Relaxed structures: Cs2Rb2OIBr

In Cs2Rb2OIBr, every Rb atom was replaced by Li, Na or K. Each began in the structure of Cs2Rb2OIBr, and the atoms and the lattice relaxed within its symmetry.

Cs2Rb2OIBr (I4mm), relaxed in HSE06 (VASP):
{"group": "I4mm", "cell": {"a": 5.632, "c": 18.682}, "sites": [["Br", "2a", 0, 0, 0.3694], ["Cs", "2a", 0, 0, 0.1482], ["Cs", "2a", 0, 0, 0.8521], ["I", "2a", 0, 0, 0.638], ["O", "2a", 0, 0, 0.9995], ["Rb", "4b", 0, 0.5, 0.4964]]}

Cs2Li2OIBr (I4mm), unstable to distortion according to a learned potential, relaxed in PBEsol (our DFT code):
{"group": "I4mm", "cell": {"a": 4.709, "c": 17.706}, "sites": [["Br", "2a", 0, 0, 0.3889], ["Cs", "2a", 0, 0, 0.1621], ["Cs", "2a", 0, 0, 0.8475], ["I", "2a", 0, 0, 0.6046], ["Li", "4b", 0, 0.5, 0.4987], ["O", "2a", 0, 0, 0.9996]]}

Cs2Li2OIBr (I4mm), unstable to distortion according to a learned potential, relaxed in r2SCAN+D3(BJ)-ATM (our DFT code):
{"group": "I4mm", "cell": {"a": 4.735, "c": 17.681}, "sites": [["Br", "2a", 0, 0, 0.3871], ["Cs", "2a", 0, 0, 0.1668], ["Cs", "2a", 0, 0, 0.8446], ["I", "2a", 0, 0, 0.6053], ["Li", "4b", 0, 0.5, 0.4987], ["O", "2a", 0, 0, 0.9989]]}

Cs2Li2OIBr (I4mm), unstable to distortion according to a learned potential, relaxed in HSE06 (VASP):
{"group": "I4mm", "cell": {"a": 4.779, "c": 18.194}, "sites": [["Br", "2a", 0, 0, 0.387], ["Cs", "2a", 0, 0, 0.1596], ["Cs", "2a", 0, 0, 0.8499], ["I", "2a", 0, 0, 0.6041], ["Li", "4b", 0, 0.5, 0.4996], ["O", "2a", 0, 0, 0.0002]]}

Cs2Na2OIBr (I4mm), relaxed in PBEsol (our DFT code):
{"group": "I4mm", "cell": {"a": 4.989, "c": 17.939}, "sites": [["Br", "2a", 0, 0, 0.3815], ["Cs", "2a", 0, 0, 0.1545], ["Cs", "2a", 0, 0, 0.8486], ["I", "2a", 0, 0, 0.6207], ["Na", "4b", 0, 0.5, 0.4975], ["O", "2a", 0, 0, 0.9996]]}

Cs2Na2OIBr (I4mm), relaxed in r2SCAN+D3(BJ)-ATM (our DFT code):
{"group": "I4mm", "cell": {"a": 5.001, "c": 17.844}, "sites": [["Br", "2a", 0, 0, 0.3815], ["Cs", "2a", 0, 0, 0.1586], ["Cs", "2a", 0, 0, 0.8465], ["I", "2a", 0, 0, 0.6188], ["Na", "4b", 0, 0.5, 0.4975], ["O", "2a", 0, 0, 0.9996]]}

Cs2Na2OIBr (I4mm), relaxed in HSE06 (VASP):
{"group": "I4mm", "cell": {"a": 5.055, "c": 18.383}, "sites": [["Br", "2a", 0, 0, 0.3818], ["Cs", "2a", 0, 0, 0.1524], ["Cs", "2a", 0, 0, 0.85], ["I", "2a", 0, 0, 0.6213], ["Na", "4b", 0, 0.5, 0.4976], ["O", "2a", 0, 0, 0.9994]]}

Cs2K2OIBr (I4mm), relaxed in PBEsol (our DFT code):
{"group": "I4mm", "cell": {"a": 5.337, "c": 18.205}, "sites": [["Br", "2a", 0, 0, 0.3738], ["Cs", "2a", 0, 0, 0.15], ["Cs", "2a", 0, 0, 0.8505], ["I", "2a", 0, 0, 0.6329], ["K", "4b", 0, 0.5, 0.4966], ["O", "2a", 0, 0, 0.9996]]}

Cs2K2OIBr (I4mm), relaxed in r2SCAN+D3(BJ)-ATM (our DFT code):
{"group": "I4mm", "cell": {"a": 5.362, "c": 18.189}, "sites": [["Br", "2a", 0, 0, 0.3728], ["Cs", "2a", 0, 0, 0.1527], ["Cs", "2a", 0, 0, 0.8495], ["I", "2a", 0, 0, 0.6322], ["K", "4b", 0, 0.5, 0.4964], ["O", "2a", 0, 0, 0.9999]]}

Cs2K2OIBr (I4mm), relaxed in HSE06 (VASP):
{"group": "I4mm", "cell": {"a": 5.425, "c": 18.641}, "sites": [["Br", "2a", 0, 0, 0.3734], ["Cs", "2a", 0, 0, 0.1483], ["Cs", "2a", 0, 0, 0.8514], ["I", "2a", 0, 0, 0.6344], ["K", "4b", 0, 0.5, 0.4966], ["O", "2a", 0, 0, 0.9992]]}

Cs2K2OIBr (I4mm), held on the lattice of Cs2Rb2OIBr, relaxed in r2SCAN (our DFT code):
{"group": "I4mm", "cell": {"a": 5.6, "c": 18.503}, "sites": [["Br", "2a", 0, 0, 0.3785], ["Cs", "2a", 0, 0, 0.147], ["Cs", "2a", 0, 0, 0.8525], ["I", "2a", 0, 0, 0.6303], ["K", "4b", 0, 0.5, 0.4963], ["O", "2a", 0, 0, 0.999]]}

Cs2K2OIBr (I4mm), held on the lattice of Cs2Rb2OIBr, relaxed in PBEsol (our DFT code):
{"group": "I4mm", "cell": {"a": 5.536, "c": 18.239}, "sites": [["Br", "2a", 0, 0, 0.3782], ["Cs", "2a", 0, 0, 0.147], ["Cs", "2a", 0, 0, 0.8521], ["I", "2a", 0, 0, 0.6308], ["K", "4b", 0, 0.5, 0.4964], ["O", "2a", 0, 0, 0.999]]}

Cs2K2OIBr (I4mm), held on the lattice of Cs2Rb2OIBr, relaxed in r2SCAN+D3(BJ)-ATM (our DFT code):
{"group": "I4mm", "cell": {"a": 5.56, "c": 18.316}, "sites": [["Br", "2a", 0, 0, 0.3768], ["Cs", "2a", 0, 0, 0.1491], ["Cs", "2a", 0, 0, 0.8514], ["I", "2a", 0, 0, 0.6305], ["K", "4b", 0, 0.5, 0.4964], ["O", "2a", 0, 0, 0.9994]]}

Cs2K2OIBr (I4mm), held on the lattice of Cs2Rb2OIBr, relaxed in HSE06 (VASP):
{"group": "I4mm", "cell": {"a": 5.632, "c": 18.681}, "sites": [["Br", "2a", 0, 0, 0.3781], ["Cs", "2a", 0, 0, 0.1451], ["Cs", "2a", 0, 0, 0.8533], ["I", "2a", 0, 0, 0.6321], ["K", "4b", 0, 0.5, 0.4964], ["O", "2a", 0, 0, 0.9987]]}
